Relaxed structures from a DFT study of the bcc Mo(110) / 35.6 O atoms per nm² / bcc Mo(110) junction

They can include metastable forms and reference structures, such as a clean host or a free molecule. Learned potentials proposed many of the starting structures, and made any amorphous part.

The stack (Mo85O20), relaxed in r2SCAN under constraints:
105
Lattice="7.7178 0 0 2.5726 7.2764 0 0 0 39" pbc="T T F"
Mo 3.859 0 6.5
Mo 1.286 0.91 6.5
Mo 6.432 1.819 6.5
Mo 3.859 2.729 6.5
Mo 1.286 3.638 6.5
Mo 6.432 4.548 6.5
Mo 3.859 5.457 6.5
Mo 9.004 6.367 6.5
Mo 0 0 8.728
Mo 5.145 0.91 8.728
Mo 2.573 1.819 8.728
Mo 7.718 2.729 8.728
Mo 5.145 3.638 8.728
Mo 2.573 4.548 8.728
Mo 7.718 5.457 8.728
Mo 5.145 6.367 8.728
Mo 1.292 3.63 10.942
Mo 6.433 4.553 10.942
Mo 8.997 6.366 10.942
Mo 3.858 0.002 10.964
Mo 1.288 0.91 10.954
Mo 6.431 1.817 10.964
Mo 3.858 2.727 10.954
Mo 3.862 5.457 10.963
Mo 5.154 0.883 13.185
Mo 2.593 1.793 13.222
Mo 7.725 2.715 13.167
Mo 5.147 3.616 13.205
Mo 2.583 4.538 13.168
Mo 7.74 5.429 13.206
Mo 5.171 6.351 13.185
Mo 2.593 7.269 13.203
Mo 1.269 0.825 15.371
Mo 6.471 1.727 15.369
Mo 3.937 2.714 15.37
Mo 6.52 4.493 15.441
Mo 3.935 5.388 15.368
Mo 9.027 6.264 15.441
Mo 1.338 3.56 15.486
Mo 6.466 7.227 15.543
O 7.276 0.417 16.692
O 4.776 1.445 16.735
O 7.391 3.083 16.676
O 4.898 4.194 16.692
O 2.347 4.971 16.675
O 4.761 6.894 16.736
Mo 8.3 4.633 17.72
Mo 5.53 0.003 17.947
Mo 5.871 5.703 17.946
O 6.485 7.2 18.935
O 6.713 4.328 19.031
O 9.117 6.026 19.032
O 6.681 1.511 19.103
O 4.064 5.113 19.102
O 1.428 3.434 19.282
Mo 7.373 2.796 20.01
Mo 2.622 4.89 20.009
O 6.012 2.906 21.463
O 2.969 6.211 21.46
O 8.301 1.899 21.563
O 3.153 3.716 21.562
O 8.33 4.582 21.582
O 5.689 0.113 21.72
O 3.132 1.022 21.745
O 5.708 5.585 21.719
Mo 1.476 0.616 22.896
Mo 6.629 1.505 22.886
Mo 4.068 2.449 22.896
Mo 1.496 3.333 22.917
Mo 6.655 4.29 22.915
Mo 4.082 5.161 22.886
Mo 9.171 6.068 22.915
Mo 6.639 6.976 22.888
Mo 5.41 0.532 25.137
Mo 2.835 1.437 25.082
Mo 7.974 2.349 25.136
Mo 5.407 3.252 25.127
Mo 2.833 4.171 25.134
Mo 5.402 5.984 25.134
Mo 2.839 6.894 25.127
Mo 7.983 5.072 25.155
Mo 1.562 0.498 27.375
Mo 6.713 1.409 27.371
Mo 4.144 2.325 27.375
Mo 1.577 3.216 27.361
Mo 6.714 4.14 27.377
Mo 4.142 5.049 27.372
Mo 9.285 5.956 27.376
Mo 6.706 6.878 27.37
Mo 5.427 0.5 29.595
Mo 2.854 1.41 29.595
Mo 8 2.319 29.595
Mo 5.427 3.229 29.595
Mo 2.854 4.139 29.595
Mo 8 5.048 29.595
Mo 5.427 5.958 29.595
Mo 2.854 6.867 29.595
Mo 1.568 0.5 31.823
Mo 6.713 1.41 31.823
Mo 4.141 2.319 31.823
Mo 1.568 3.229 31.823
Mo 6.713 4.139 31.823
Mo 4.141 5.048 31.823
Mo 9.286 5.958 31.823
Mo 6.713 6.867 31.823

The stack (Mo85O20), relaxed in r2SCAN under constraints:
105
Lattice="7.7178 0 0 2.5726 7.2764 0 0 0 39" pbc="T T F"
Mo 3.859 0 6.5
Mo 1.286 0.91 6.5
Mo 6.432 1.819 6.5
Mo 3.859 2.729 6.5
Mo 1.286 3.638 6.5
Mo 6.432 4.548 6.5
Mo 3.859 5.457 6.5
Mo 9.004 6.367 6.5
Mo 0 0 8.728
Mo 5.145 0.91 8.728
Mo 2.573 1.819 8.728
Mo 7.718 2.729 8.728
Mo 5.145 3.638 8.728
Mo 2.573 4.548 8.728
Mo 7.718 5.457 8.728
Mo 5.145 6.367 8.728
Mo 1.286 0.9 10.941
Mo 6.437 1.815 10.95
Mo 3.862 2.729 10.945
Mo 8.999 6.367 10.945
Mo 3.856 0.005 10.965
Mo 1.293 3.63 10.957
Mo 6.425 4.555 10.951
Mo 3.863 5.456 10.954
Mo 5.151 0.883 13.184
Mo 2.594 1.794 13.229
Mo 7.726 2.7 13.152
Mo 5.158 3.617 13.172
Mo 2.59 4.532 13.169
Mo 7.724 5.434 13.203
Mo 5.151 6.356 13.209
Mo 2.592 7.251 13.198
Mo 1.306 0.846 15.437
Mo 6.43 1.764 15.384
Mo 3.856 2.643 15.364
Mo 6.459 4.484 15.381
Mo 9.102 6.314 15.406
Mo 1.303 3.631 15.468
Mo 4.043 5.339 15.474
Mo 6.51 7.122 15.582
O 2.252 2.277 16.574
O 7.28 0.446 16.698
O 4.825 1.463 16.728
O 7.339 3.146 16.669
O 2.356 4.999 16.675
O 4.752 6.861 16.756
Mo 8.289 4.663 17.717
Mo 8.147 7.274 17.94
Mo 5.848 5.678 17.996
O 6.51 7.238 18.863
O 6.74 4.311 19.05
O 4.1 5.011 18.955
O 9.152 6.009 19.026
O 6.738 1.493 19.077
O 1.454 3.429 19.239
Mo 7.442 2.768 19.995
Mo 2.675 4.853 19.978
O 3.118 6.193 21.401
O 0.693 1.813 21.501
O 6.069 2.825 21.461
O 3.315 3.661 21.493
O 8.477 4.511 21.542
O 5.896 5.455 21.643
O 8.442 7.257 21.633
O 3.321 0.888 21.655
Mo 7.528 0.315 22.781
Mo 4.975 1.279 22.824
Mo 2.408 2.174 22.827
Mo 5.01 4.018 22.8
Mo 7.557 5.82 22.803
Mo 4.984 6.743 22.836
Mo 7.594 3.083 22.918
Mo 2.408 4.875 22.904
Mo 3.633 0.442 25.036
Mo 1.058 1.349 25.075
Mo 6.208 2.256 25.066
Mo 3.642 3.174 25.074
Mo 8.775 4.091 25.107
Mo 6.206 4.993 25.065
Mo 3.639 5.899 25.069
Mo 8.783 6.816 25.06
Mo 7.478 0.474 27.309
Mo 4.905 1.382 27.315
Mo 2.336 2.286 27.306
Mo 7.472 3.204 27.318
Mo 4.901 4.107 27.31
Mo 2.329 5.025 27.317
Mo 7.47 5.938 27.313
Mo 4.903 6.838 27.313
Mo 3.615 0.473 29.535
Mo 1.043 1.383 29.535
Mo 6.188 2.292 29.535
Mo 3.615 3.202 29.535
Mo 8.761 4.111 29.535
Mo 6.188 5.021 29.535
Mo 3.615 5.93 29.535
Mo 8.761 6.84 29.535
Mo 7.474 0.473 31.763
Mo 4.902 1.383 31.763
Mo 2.329 2.292 31.763
Mo 7.474 3.202 31.763
Mo 4.902 4.111 31.763
Mo 2.329 5.021 31.763
Mo 7.474 5.93 31.763
Mo 4.902 6.84 31.763

The stack (Mo86O20), relaxed in r2SCAN under constraints:
106
Lattice="7.7178 0 0 2.5726 7.2764 0 0 0 39" pbc="T T F"
Mo 3.859 0 6.5
Mo 1.286 0.91 6.5
Mo 6.432 1.819 6.5
Mo 3.859 2.729 6.5
Mo 1.286 3.638 6.5
Mo 6.432 4.548 6.5
Mo 3.859 5.457 6.5
Mo 9.004 6.367 6.5
Mo 0 0 8.728
Mo 5.145 0.91 8.728
Mo 2.573 1.819 8.728
Mo 7.718 2.729 8.728
Mo 5.145 3.638 8.728
Mo 2.573 4.548 8.728
Mo 7.718 5.457 8.728
Mo 5.145 6.367 8.728
Mo 1.29 0.906 10.948
Mo 9.009 6.36 10.944
Mo 3.859 0.004 10.95
Mo 6.425 1.823 10.951
Mo 3.855 2.73 10.957
Mo 1.288 3.631 10.955
Mo 6.431 4.543 10.95
Mo 3.863 5.45 10.953
Mo 5.169 0.883 13.181
Mo 2.6 1.801 13.214
Mo 7.743 2.711 13.176
Mo 5.161 3.612 13.224
Mo 2.594 4.521 13.218
Mo 7.721 5.427 13.185
Mo 5.157 6.328 13.172
Mo 2.593 7.264 13.175
Mo 1.365 0.818 15.405
Mo 6.53 1.786 15.385
Mo 1.366 3.554 15.438
Mo 3.888 5.341 15.43
Mo 6.424 7.162 15.375
Mo 6.506 4.409 15.465
Mo 9.01 6.315 15.476
Mo 3.995 2.527 15.552
O 2.25 4.99 16.599
O 4.802 6.781 16.579
O 7.331 0.476 16.7
O 2.306 2.25 16.72
O 7.345 5.944 16.712
O 7.468 3.2 16.809
O 4.821 4.058 16.751
Mo 5.379 0.516 17.495
Mo 2.967 2.132 18.664
O 5.998 2.052 18.65
Mo 4.639 3.592 18.749
O 3.837 0.386 18.804
O 1.598 3.497 18.846
Mo 7.596 3.062 18.949
O 3.775 5.33 18.92
O 8.807 6.59 19.06
O 0.684 1.024 19.176
O 6.894 4.733 19.297
Mo 2.833 6.634 19.731
Mo 7.109 6.412 20.218
O 2.627 1.987 20.902
O 4.981 3.667 20.873
O 5.103 6.473 20.927
O 7.647 2.897 20.971
O 2.442 4.784 21.042
O 5.189 0.951 21.056
Mo 3.427 0.631 22.202
Mo 5.984 2.494 22.248
Mo 3.402 3.438 22.237
Mo 8.538 4.439 22.23
Mo 0.936 1.663 22.28
Mo 5.9 5.154 22.301
Mo 3.378 6.227 22.253
Mo 8.586 7.019 22.436
Mo 7.319 0.643 24.533
Mo 4.726 1.553 24.525
Mo 2.137 2.441 24.454
Mo 7.29 3.352 24.498
Mo 4.72 4.268 24.505
Mo 2.161 5.147 24.533
Mo 7.294 6.092 24.506
Mo 4.746 6.987 24.535
Mo 3.455 0.621 26.74
Mo 0.89 1.523 26.748
Mo 6.031 2.437 26.744
Mo 8.604 4.249 26.736
Mo 3.462 3.343 26.757
Mo 6.034 5.154 26.759
Mo 3.457 6.07 26.758
Mo 8.61 6.977 26.752
Mo 7.317 0.61 28.975
Mo 4.745 1.519 28.975
Mo 2.172 2.429 28.975
Mo 7.317 3.338 28.975
Mo 4.745 4.248 28.975
Mo 2.172 5.158 28.975
Mo 7.317 6.067 28.975
Mo 4.745 6.977 28.975
Mo 3.458 0.61 31.203
Mo 0.886 1.519 31.203
Mo 6.031 2.429 31.203
Mo 3.458 3.338 31.203
Mo 8.604 4.248 31.203
Mo 6.031 5.158 31.203
Mo 3.458 6.067 31.203
Mo 8.604 6.977 31.203

The stack (Mo87O20), relaxed in r2SCAN under constraints:
107
Lattice="7.7178 0 0 2.5726 7.2764 0 0 0 39" pbc="T T F"
Mo 3.859 0 6.5
Mo 1.286 0.91 6.5
Mo 6.432 1.819 6.5
Mo 3.859 2.729 6.5
Mo 1.286 3.638 6.5
Mo 6.432 4.548 6.5
Mo 3.859 5.457 6.5
Mo 9.004 6.367 6.5
Mo 0 0 8.728
Mo 5.145 0.91 8.728
Mo 2.573 1.819 8.728
Mo 7.718 2.729 8.728
Mo 5.145 3.638 8.728
Mo 2.573 4.548 8.728
Mo 7.718 5.457 8.728
Mo 5.145 6.367 8.728
Mo 6.429 1.827 10.949
Mo 6.43 4.544 10.947
Mo 9.009 6.365 10.949
Mo 3.861 0.005 10.952
Mo 1.294 0.911 10.952
Mo 3.86 2.733 10.951
Mo 1.292 3.636 10.956
Mo 3.862 5.456 10.959
Mo 5.161 0.89 13.187
Mo 2.597 1.812 13.212
Mo 7.743 2.721 13.177
Mo 5.157 3.611 13.219
Mo 2.587 4.53 13.206
Mo 7.715 5.431 13.178
Mo 5.152 6.325 13.169
Mo 2.595 7.267 13.18
Mo 1.461 0.913 15.36
Mo 6.555 1.812 15.356
Mo 3.898 5.31 15.397
Mo 8.919 6.275 15.421
Mo 6.394 7.15 15.374
Mo 1.43 3.592 15.481
Mo 6.508 4.398 15.498
Mo 4.018 2.527 15.573
O 7.269 0.426 16.659
O 2.287 5.147 16.746
O 7.282 5.944 16.728
O 4.65 6.787 16.703
O 2.344 2.311 16.803
O 7.546 3.161 16.816
O 4.818 4.045 16.781
Mo 5.311 0.528 17.493
Mo 3.091 6.559 18.123
O 6.093 1.964 18.701
O 0.853 0.969 18.777
Mo 2.995 2.034 18.776
Mo 4.772 3.397 18.769
O 3.91 0.263 18.868
Mo 7.849 2.812 18.887
O 8.948 6.507 18.91
O 4.037 5.193 19.068
O 1.806 3.695 19.226
O 7.018 4.524 19.24
Mo 7.315 6.138 20.153
Mo 2.255 5.339 20.261
O 2.78 1.766 20.926
O 7.82 2.633 20.949
O 5.137 3.464 20.923
O 5.317 0.718 21.086
O 5.454 6.268 21.062
O 2.739 7.168 21.169
Mo 3.523 3.254 22.231
Mo 3.653 0.494 22.33
Mo 1.104 1.444 22.28
Mo 6.141 2.278 22.275
Mo 8.691 4.113 22.297
Mo 6.138 4.899 22.367
Mo 3.7 5.935 22.433
Mo 8.818 6.776 22.408
Mo 2.373 2.231 24.532
Mo 7.534 3.119 24.538
Mo 7.53 0.416 24.579
Mo 4.958 1.321 24.554
Mo 4.944 4.019 24.583
Mo 2.387 4.946 24.574
Mo 7.511 5.853 24.587
Mo 4.969 6.772 24.594
Mo 3.676 0.385 26.808
Mo 1.117 1.301 26.802
Mo 6.254 2.198 26.806
Mo 3.688 3.111 26.799
Mo 8.829 4.016 26.81
Mo 6.263 4.921 26.806
Mo 3.676 5.836 26.816
Mo 8.828 6.75 26.805
Mo 7.545 0.382 29.031
Mo 4.972 1.292 29.031
Mo 2.4 2.201 29.031
Mo 7.545 3.111 29.031
Mo 4.972 4.02 29.031
Mo 2.4 4.93 29.031
Mo 7.545 5.839 29.031
Mo 4.972 6.749 29.031
Mo 3.686 0.382 31.259
Mo 1.113 1.292 31.259
Mo 6.259 2.201 31.259
Mo 3.686 3.111 31.259
Mo 8.831 4.02 31.259
Mo 6.259 4.93 31.259
Mo 3.686 5.839 31.259
Mo 8.831 6.749 31.259

The stack (Mo85O20), relaxed in r2SCAN under constraints:
105
Lattice="7.7178 0 0 2.5726 7.2764 0 0 0 39" pbc="T T F"
Mo 3.859 0 6.5
Mo 1.286 0.91 6.5
Mo 6.432 1.819 6.5
Mo 3.859 2.729 6.5
Mo 1.286 3.638 6.5
Mo 6.432 4.548 6.5
Mo 3.859 5.457 6.5
Mo 9.004 6.367 6.5
Mo 0 0 8.728
Mo 5.145 0.91 8.728
Mo 2.573 1.819 8.728
Mo 7.718 2.729 8.728
Mo 5.145 3.638 8.728
Mo 2.573 4.548 8.728
Mo 7.718 5.457 8.728
Mo 5.145 6.367 8.728
Mo 1.293 3.631 10.941
Mo 6.431 4.553 10.942
Mo 8.994 6.367 10.942
Mo 3.858 0.002 10.964
Mo 1.287 0.908 10.956
Mo 6.433 1.817 10.965
Mo 3.856 2.725 10.953
Mo 3.862 5.456 10.962
Mo 5.154 0.88 13.187
Mo 2.593 1.795 13.227
Mo 7.723 2.714 13.166
Mo 5.148 3.619 13.204
Mo 2.581 4.541 13.158
Mo 7.744 5.428 13.203
Mo 5.17 6.353 13.187
Mo 2.595 7.269 13.209
Mo 3.927 2.728 15.348
Mo 1.244 0.827 15.374
Mo 6.464 1.727 15.367
Mo 6.522 4.483 15.432
Mo 3.94 5.392 15.38
Mo 1.353 3.576 15.482
Mo 9.026 6.259 15.452
Mo 6.459 7.192 15.545
O 7.245 0.43 16.709
O 4.733 1.432 16.682
O 7.404 3.103 16.673
O 4.914 4.214 16.711
O 2.363 4.978 16.684
O 4.768 6.886 16.717
Mo 8.342 4.653 17.733
Mo 5.43 0.028 17.965
Mo 5.885 5.661 17.981
O 1.329 3.107 18.858
O 6.054 1.667 19.048
O 6.751 4.32 19.036
O 9.152 6.083 19.036
O 6.44 7.205 18.977
O 4.252 5.451 19.214
Mo 7.49 2.549 19.61
O 0.573 0.763 19.851
Mo 3.032 6.289 20.179
O 7.418 2.809 21.542
O 2.314 4.814 21.52
O 4.742 6.524 21.622
O 4.839 1.062 21.742
O 2.23 2.019 21.717
O 4.853 3.801 21.688
O 7.424 5.658 21.693
Mo 3.202 3.445 22.819
Mo 5.76 5.235 22.841
Mo 3.129 0.684 22.872
Mo 0.635 1.628 22.947
Mo 5.761 2.476 22.89
Mo 8.396 4.414 22.882
Mo 3.134 6.233 22.908
Mo 8.281 7.041 22.953
Mo 4.5 1.558 25.132
Mo 1.923 2.447 25.099
Mo 7.074 3.373 25.127
Mo 4.499 4.285 25.09
Mo 1.938 5.162 25.142
Mo 7.085 6.1 25.112
Mo 4.518 6.995 25.147
Mo 7.079 0.642 25.161
Mo 3.239 0.617 27.361
Mo 0.661 1.515 27.371
Mo 5.806 2.44 27.364
Mo 3.239 3.343 27.375
Mo 8.38 4.246 27.356
Mo 5.811 5.16 27.376
Mo 3.245 6.063 27.377
Mo 8.388 6.979 27.371
Mo 7.098 0.611 29.591
Mo 4.525 1.52 29.591
Mo 1.952 2.43 29.591
Mo 7.098 3.339 29.591
Mo 4.525 4.249 29.591
Mo 1.952 5.158 29.591
Mo 7.098 6.068 29.591
Mo 4.525 6.977 29.591
Mo 3.239 0.611 31.819
Mo 0.666 1.52 31.819
Mo 5.811 2.43 31.819
Mo 3.239 3.339 31.819
Mo 8.384 4.249 31.819
Mo 5.811 5.158 31.819
Mo 3.239 6.068 31.819
Mo 8.384 6.977 31.819

The stack (Mo86O20), relaxed in r2SCAN under constraints:
106
Lattice="7.7178 0 0 2.5726 7.2764 0 0 0 39" pbc="T T F"
Mo 3.859 0 6.5
Mo 1.286 0.91 6.5
Mo 6.432 1.819 6.5
Mo 3.859 2.729 6.5
Mo 1.286 3.638 6.5
Mo 6.432 4.548 6.5
Mo 3.859 5.457 6.5
Mo 9.004 6.367 6.5
Mo 0 0 8.728
Mo 5.145 0.91 8.728
Mo 2.573 1.819 8.728
Mo 7.718 2.729 8.728
Mo 5.145 3.638 8.728
Mo 2.573 4.548 8.728
Mo 7.718 5.457 8.728
Mo 5.145 6.367 8.728
Mo 6.432 4.548 10.948
Mo 3.847 0.015 10.953
Mo 1.289 0.908 10.956
Mo 6.428 1.818 10.955
Mo 3.855 2.727 10.958
Mo 1.294 3.627 10.951
Mo 3.86 5.458 10.954
Mo 9.004 6.365 10.95
Mo 7.736 5.428 13.142
Mo 0.023 0.005 13.18
Mo 5.157 0.905 13.173
Mo 7.744 2.701 13.195
Mo 5.131 3.618 13.184
Mo 2.587 4.517 13.201
Mo 5.147 6.355 13.169
Mo 2.578 1.818 13.277
Mo 6.481 1.766 15.392
Mo 6.415 4.478 15.351
Mo 3.879 5.401 15.383
Mo 9.07 6.343 15.375
Mo 6.517 7.195 15.362
Mo 1.299 3.586 15.527
Mo 1.45 0.758 15.574
Mo 3.941 2.538 15.59
O 7.297 0.472 16.718
O 7.297 3.212 16.667
O 4.852 4.278 16.723
O 2.221 5.062 16.687
O 2.264 2.255 16.864
Mo 5.584 6.156 17.538
Mo 5.327 0.419 17.579
Mo 8.039 4.933 17.61
O 3.562 0.554 18.547
O 3.921 6.478 18.722
O 5.914 1.963 18.821
O 6.403 4.843 18.866
O 8.851 6.192 18.911
Mo 2.495 2.121 19.011
O 3.104 3.845 18.96
O 8.49 2.871 19.066
Mo 2.775 5.581 19.698
Mo 6.74 3.187 19.754
O 2.518 1.617 21.051
O 5.217 3.319 21.238
O 2.551 4.331 21.326
O 5.012 5.981 21.347
O 2.489 6.85 21.286
O 5.068 0.502 21.352
O 7.561 2.315 21.374
O 7.6 4.953 21.356
Mo 1.628 0.075 22.546
Mo 4.136 1.828 22.505
Mo 1.632 2.732 22.542
Mo 6.695 6.371 22.517
Mo 6.666 0.834 22.601
Mo 4.221 4.543 22.603
Mo 9.233 5.439 22.648
Mo 6.734 3.627 22.706
Mo 5.368 0.11 24.821
Mo 2.815 1.005 24.799
Mo 7.966 1.909 24.818
Mo 5.38 2.803 24.844
Mo 2.815 3.734 24.808
Mo 7.958 4.646 24.847
Mo 5.376 5.567 24.822
Mo 2.827 6.458 24.802
Mo 1.503 0.126 27.051
Mo 6.652 1.023 27.068
Mo 4.07 1.944 27.058
Mo 1.508 2.845 27.057
Mo 6.645 3.761 27.07
Mo 4.078 4.674 27.063
Mo 9.221 5.579 27.062
Mo 6.649 6.489 27.073
Mo 5.364 0.124 29.285
Mo 2.791 1.033 29.285
Mo 7.936 1.943 29.285
Mo 5.364 2.852 29.285
Mo 2.791 3.762 29.285
Mo 7.936 4.671 29.285
Mo 5.364 5.581 29.285
Mo 2.791 6.491 29.285
Mo 1.505 0.124 31.513
Mo 6.65 1.033 31.513
Mo 4.077 1.943 31.513
Mo 1.505 2.852 31.513
Mo 6.65 3.762 31.513
Mo 4.077 4.671 31.513
Mo 9.223 5.581 31.513
Mo 6.65 6.491 31.513

The stack (Mo84O20), relaxed in r2SCAN under constraints:
104
Lattice="7.7178 0 0 2.5726 7.2764 0 0 0 39" pbc="T T F"
Mo 3.859 0 6.5
Mo 1.286 0.91 6.5
Mo 6.432 1.819 6.5
Mo 3.859 2.729 6.5
Mo 1.286 3.638 6.5
Mo 6.432 4.548 6.5
Mo 3.859 5.457 6.5
Mo 9.004 6.367 6.5
Mo 0 0 8.728
Mo 5.145 0.91 8.728
Mo 2.573 1.819 8.728
Mo 7.718 2.729 8.728
Mo 5.145 3.638 8.728
Mo 2.573 4.548 8.728
Mo 7.718 5.457 8.728
Mo 5.145 6.367 8.728
Mo 6.427 1.825 10.95
Mo 6.432 4.55 10.939
Mo 8.999 6.378 10.94
Mo 1.301 0.912 10.957
Mo 3.865 2.725 10.961
Mo 1.296 3.637 10.951
Mo 3.867 5.45 10.956
Mo 6.429 7.272 10.964
Mo 7.686 2.708 13.135
Mo 2.57 4.515 13.14
Mo 5.161 0.903 13.169
Mo 2.605 1.8 13.221
Mo 7.742 5.439 13.177
Mo 5.164 6.369 13.202
Mo 2.611 7.263 13.175
Mo 5.114 3.666 13.256
Mo 1.338 0.8 15.333
Mo 3.978 0.066 15.432
Mo 6.432 1.74 15.374
Mo 1.216 3.437 15.374
Mo 6.545 4.633 15.394
Mo 9.124 6.255 15.376
Mo 3.887 3.34 15.655
O 2.423 4.716 16.444
O 7.445 0.405 16.59
O 4.675 1.749 16.6
O 2.416 0.005 16.75
O 7.321 3.155 16.66
O 5.012 4.542 16.688
Mo 8.318 4.757 17.562
Mo 5.633 0.22 17.724
Mo 5.951 5.98 17.832
O 9.172 6.165 18.799
O 4.113 0.092 18.884
O 6.773 4.538 18.912
O 6.707 1.707 18.952
O 4.113 5.326 19.026
O 1.461 3.594 19.151
Mo 7.394 2.985 19.873
Mo 2.648 5.068 19.86
O 6.025 3.094 21.325
O 2.961 6.391 21.32
O 8.312 2.085 21.437
O 3.159 3.901 21.433
O 8.336 4.767 21.448
O 5.699 0.303 21.587
O 3.139 1.21 21.613
O 5.713 5.774 21.585
Mo 4.087 5.348 22.747
Mo 1.487 0.803 22.767
Mo 6.639 1.692 22.75
Mo 4.08 2.636 22.761
Mo 1.506 3.524 22.785
Mo 6.663 4.477 22.778
Mo 9.178 6.253 22.778
Mo 6.647 7.164 22.75
Mo 2.842 1.624 24.947
Mo 5.417 0.72 25.002
Mo 7.981 2.537 25.003
Mo 5.414 3.44 24.992
Mo 2.841 4.359 25
Mo 7.989 5.26 25.021
Mo 5.409 6.171 25
Mo 2.845 7.081 24.992
Mo 1.57 0.685 27.24
Mo 6.72 1.596 27.237
Mo 4.153 2.512 27.24
Mo 1.585 3.403 27.226
Mo 6.723 4.328 27.242
Mo 4.15 5.236 27.238
Mo 9.293 6.142 27.242
Mo 6.713 7.065 27.236
Mo 5.435 0.686 29.46
Mo 2.863 1.596 29.46
Mo 8.008 2.505 29.46
Mo 5.435 3.415 29.46
Mo 2.863 4.325 29.46
Mo 8.008 5.234 29.46
Mo 5.435 6.144 29.46
Mo 2.863 7.053 29.46
Mo 1.576 0.686 31.688
Mo 6.722 1.596 31.688
Mo 4.149 2.505 31.688
Mo 1.576 3.415 31.688
Mo 6.722 4.325 31.688
Mo 4.149 5.234 31.688
Mo 9.294 6.144 31.688
Mo 6.722 7.053 31.688

The stack (Mo84O20), relaxed in r2SCAN under constraints:
104
Lattice="7.7178 0 0 2.5726 7.2764 0 0 0 39" pbc="T T F"
Mo 3.859 0 6.5
Mo 1.286 0.91 6.5
Mo 6.432 1.819 6.5
Mo 3.859 2.729 6.5
Mo 1.286 3.638 6.5
Mo 6.432 4.548 6.5
Mo 3.859 5.457 6.5
Mo 9.004 6.367 6.5
Mo 0 0 8.728
Mo 5.145 0.91 8.728
Mo 2.573 1.819 8.728
Mo 7.718 2.729 8.728
Mo 5.145 3.638 8.728
Mo 2.573 4.548 8.728
Mo 7.718 5.457 8.728
Mo 5.145 6.367 8.728
Mo 3.857 0.005 10.945
Mo 1.29 0.91 10.943
Mo 3.857 2.731 10.946
Mo 6.435 4.55 10.947
Mo 9.001 6.36 10.948
Mo 6.436 1.82 10.963
Mo 1.295 3.627 10.954
Mo 3.858 5.454 10.962
Mo 5.157 0.897 13.163
Mo 2.59 1.796 13.227
Mo 7.747 2.696 13.187
Mo 5.166 3.628 13.22
Mo 2.601 4.511 13.209
Mo 7.746 5.41 13.16
Mo 5.15 6.34 13.171
Mo 2.585 7.237 13.212
Mo 6.543 7.116 15.34
Mo 1.362 0.822 15.437
Mo 6.45 1.711 15.417
Mo 6.463 4.432 15.372
Mo 9.092 6.289 15.363
Mo 3.902 2.63 15.473
Mo 1.333 3.609 15.514
Mo 3.977 5.377 15.497
O 7.399 0.416 16.56
O 7.408 3.185 16.578
O 2.254 5.024 16.625
O 4.746 1.259 16.7
O 4.932 6.862 16.7
O 2.226 2.218 16.801
O 4.892 4.087 16.822
Mo 6.438 7.259 18.157
O 0.802 0.867 18.949
Mo 2.51 1.702 18.866
O 6.274 2.578 18.852
O 3.376 3.425 18.942
Mo 5.091 3.959 18.922
O 5.804 5.606 18.935
O 8.242 7.243 18.888
Mo 6.878 1.026 19.69
O 2.561 1.768 21.021
O 7.594 2.531 21.13
O 5.116 3.69 21.07
O 5.243 0.958 21.196
O 10.163 7.231 21.242
O 2.491 4.574 21.272
O 7.644 5.445 21.285
O 5.047 6.387 21.308
Mo 3.455 0.543 22.397
Mo 3.43 3.24 22.395
Mo 8.572 4.123 22.439
Mo 0.922 1.446 22.471
Mo 5.994 2.399 22.471
Mo 5.998 5.066 22.458
Mo 3.431 5.946 22.457
Mo 8.519 6.849 22.511
Mo 7.347 0.438 24.682
Mo 4.769 1.347 24.686
Mo 2.211 2.241 24.68
Mo 7.347 3.152 24.7
Mo 4.767 4.076 24.696
Mo 2.203 4.964 24.689
Mo 7.345 5.886 24.704
Mo 4.782 6.793 24.692
Mo 3.511 0.405 26.934
Mo 0.943 1.309 26.93
Mo 6.088 2.22 26.928
Mo 3.515 3.129 26.935
Mo 8.658 4.038 26.937
Mo 6.081 4.945 26.941
Mo 3.508 5.861 26.941
Mo 8.654 6.766 26.934
Mo 7.371 0.399 29.156
Mo 4.799 1.308 29.156
Mo 2.226 2.218 29.156
Mo 7.371 3.127 29.156
Mo 4.799 4.037 29.156
Mo 2.226 4.946 29.156
Mo 7.371 5.856 29.156
Mo 4.799 6.766 29.156
Mo 3.512 0.399 31.384
Mo 0.94 1.308 31.384
Mo 6.085 2.218 31.384
Mo 3.512 3.127 31.384
Mo 8.658 4.037 31.384
Mo 6.085 4.946 31.384
Mo 3.512 5.856 31.384
Mo 8.658 6.766 31.384
